Relaxed structures: Si0.375Ge0.625/Si0.125Ge0.875 on Si0.25Ge0.75(110)

Each layer is strained to the substrate's lattice, and an alloy is one quasirandom cell.

A superlattice of the two layers (96 Ge and 32 Si atoms), relaxed in r2SCAN:
128
Lattice="7.9139 0 0 0 11.192 0 0 0 31.6189" pbc="T T T"
Si 0 0.008 0.984
Si 3.957 0.009 0.985
Ge 1.98 4.197 0.979
Ge 5.934 4.184 1.027
Ge 0.002 5.612 0.989
Ge 3.955 5.618 0.994
Ge 1.98 9.828 1.012
Ge 5.935 9.839 0.961
Ge 1.982 2.762 2.95
Ge 3.993 1.371 2.957
Ge 7.879 1.373 2.968
Si 5.933 2.793 2.984
Ge 0.024 7.047 2.958
Ge 3.933 7.047 2.975
Si 1.977 8.442 2.98
Ge 5.938 8.456 2.977
Ge 1.978 4.165 4.94
Si 5.935 4.172 4.89
Ge 3.981 5.582 4.94
Ge 7.889 5.566 4.897
Si 1.979 9.828 4.888
Si 5.935 9.852 4.925
Si 0.004 11.172 4.943
Si 3.954 11.158 4.906
Ge 5.963 2.768 6.841
Ge 2.006 8.41 6.836
Ge 5.907 8.417 6.842
Si 0.026 1.372 6.865
Ge 3.929 1.373 6.856
Si 1.952 2.747 6.866
Si 3.964 7.011 6.861
Ge 7.905 7.012 6.853
Si 0.002 0.028 8.81
Si 3.957 0.013 8.827
Ge 1.978 4.169 8.798
Ge 0.003 5.604 8.834
Ge 3.952 5.62 8.808
Ge 1.979 9.829 8.849
Ge 5.936 9.852 8.819
Ge 5.934 4.177 8.851
Ge 3.989 1.375 10.795
Ge 7.883 1.378 10.809
Ge 1.984 2.773 10.801
Si 5.931 2.795 10.813
Ge 0.029 7.041 10.803
Ge 3.929 7.038 10.807
Si 1.977 8.443 10.817
Ge 5.939 8.448 10.82
Si 5.935 4.177 12.717
Ge 7.888 5.566 12.743
Si 1.98 9.824 12.727
Si 3.954 11.154 12.738
Ge 1.977 4.172 12.794
Ge 3.982 5.588 12.784
Si 5.935 9.846 12.769
Si 0.004 11.167 12.782
Si 0.022 1.365 14.707
Ge 3.933 1.389 14.667
Si 1.947 2.741 14.711
Ge 5.968 2.768 14.659
Si 3.965 7.013 14.711
Ge 7.903 7.008 14.7
Ge 2 8.402 14.671
Ge 5.912 8.42 14.696
Ge 3.948 5.598 16.643
Si 0.007 0.047 16.678
Ge 3.951 0.01 16.68
Ge 1.973 4.153 16.65
Ge 5.939 4.177 16.662
Ge 0.007 5.592 16.677
Ge 1.946 9.816 16.676
Ge 5.968 9.83 16.691
Si 0.012 1.375 18.639
Ge 3.944 1.398 18.676
Ge 1.946 2.8 18.69
Ge 5.966 2.762 18.659
Ge 0.013 6.981 18.677
Ge 3.944 6.986 18.654
Ge 1.973 8.423 18.688
Ge 5.941 8.385 18.662
Ge 5.944 4.178 20.648
Ge 3.929 5.567 20.646
Ge 5.941 9.789 20.648
Ge 0.027 11.191 20.62
Si 1.97 4.181 20.654
Ge 0.028 5.573 20.663
Si 1.973 9.793 20.653
Ge 3.93 11.167 20.656
Ge 3.948 1.392 22.643
Ge 1.973 2.812 22.621
Ge 5.941 2.784 22.647
Ge 0.009 6.991 22.643
Ge 3.947 6.997 22.638
Ge 1.969 8.431 22.626
Ge 5.944 8.4 22.648
Ge 0.009 1.368 22.661
Ge 3.952 0.006 24.647
Ge 1.975 4.183 24.64
Ge 5.939 4.185 24.647
Ge 0.006 5.602 24.642
Ge 3.951 5.597 24.639
Ge 1.947 9.816 24.648
Ge 5.967 9.817 24.643
Si 0.006 0.027 24.662
Si 0.009 1.372 26.608
Ge 3.948 1.395 26.648
Ge 1.945 2.79 26.649
Ge 5.968 2.762 26.638
Ge 0.009 6.987 26.642
Ge 3.948 6.995 26.632
Ge 5.94 8.393 26.629
Ge 1.974 8.423 26.661
Ge 0.028 0.004 28.591
Si 1.971 4.175 28.611
Ge 5.944 4.173 28.633
Ge 0.029 5.571 28.627
Ge 3.929 5.561 28.611
Si 1.973 9.797 28.625
Ge 5.941 9.795 28.614
Ge 3.93 11.171 28.635
Ge 0.013 1.376 30.629
Ge 3.944 1.376 30.642
Ge 1.979 2.818 30.585
Ge 5.935 2.782 30.639
Ge 0.011 6.995 30.607
Ge 3.946 6.993 30.597
Ge 1.976 8.438 30.601
Ge 5.938 8.397 30.604
